Relaxed crystal structures

CuInMo2O8 (P-1), relaxed in r2SCAN:
{"group": "P-1", "cell": {"a": 5.526, "b": 5.95, "c": 7.394, "alpha": 92.57, "beta": 78.7, "gamma": 121.41}, "sites": [["In", "1a", 0, 0, 0], ["Cu", "1h", 0.5, 0.5, 0.5], ["Mo", "2i", 0.2103, 0.6274, 0.2314], ["O", "2i", 0.3023, 0.6453, 0.4512], ["O", "2i", 0.0035, 0.2975, 0.1717], ["O", "2i", 0.5352, 0.7798, 0.0659], ["O", "2i", 0.0237, 0.7958, 0.2236]]}

CuInMo3O8 (P63mc), relaxed in r2SCAN:
{"group": "P6_3mc", "cell": {"a": 5.764, "c": 10.37}, "sites": [["Cu", "2b", "1/3", "2/3", 0.955], ["In", "2b", "1/3", "2/3", 0.5059], ["Mo", "6c", 0.1467, 0.8533, 0.2451], ["O", "2a", 0, 0, 0.3811], ["O", "2b", "1/3", "2/3", 0.1449], ["O", "6c", 0.4892, 0.5108, 0.3555], ["O", "6c", 0.1653, 0.8347, 0.631]]}

InMoO4 (P-3m1), relaxed in r2SCAN:
{"group": "P-3m1", "cell": {"a": 5.86, "c": 7.32}, "sites": [["In", "1a", 0, 0, 0], ["In", "1b", 0, 0, 0.5], ["Mo", "2d", "1/3", "2/3", 0.2465], ["O", "2d", "1/3", "2/3", 0.0118], ["O", "6i", 0.1664, 0.8336, 0.3222]]}

CuInMo2O8 (P-1), relaxed in r2SCAN:
{"group": "P-1", "cell": {"a": 5.435, "b": 5.953, "c": 14.588, "alpha": 90.19, "beta": 88.49, "gamma": 123.42}, "sites": [["Cu", "1a", 0, 0, 0], ["Cu", "1h", 0.5, 0.5, 0.5], ["In", "2i", 0.8338, 0.9183, 0.2516], ["Mo", "2i", 0.1005, 0.5558, 0.3669], ["Mo", "2i", 0.5664, 0.2823, 0.1402], ["O", "2i", 0.3663, 0.6892, 0.2768], ["O", "2i", 0.3038, 0.1531, 0.2313], ["O", "2i", 0.8796, 0.204, 0.3499], ["O", "2i", 0.7954, 0.6409, 0.1496], ["O", "2i", 0.884, 0.6959, 0.3572], ["O", "2i", 0.7881, 0.1463, 0.1468], ["O", "2i", 0.2911, 0.643, 0.4717], ["O", "2i", 0.3826, 0.1936, 0.036]]}
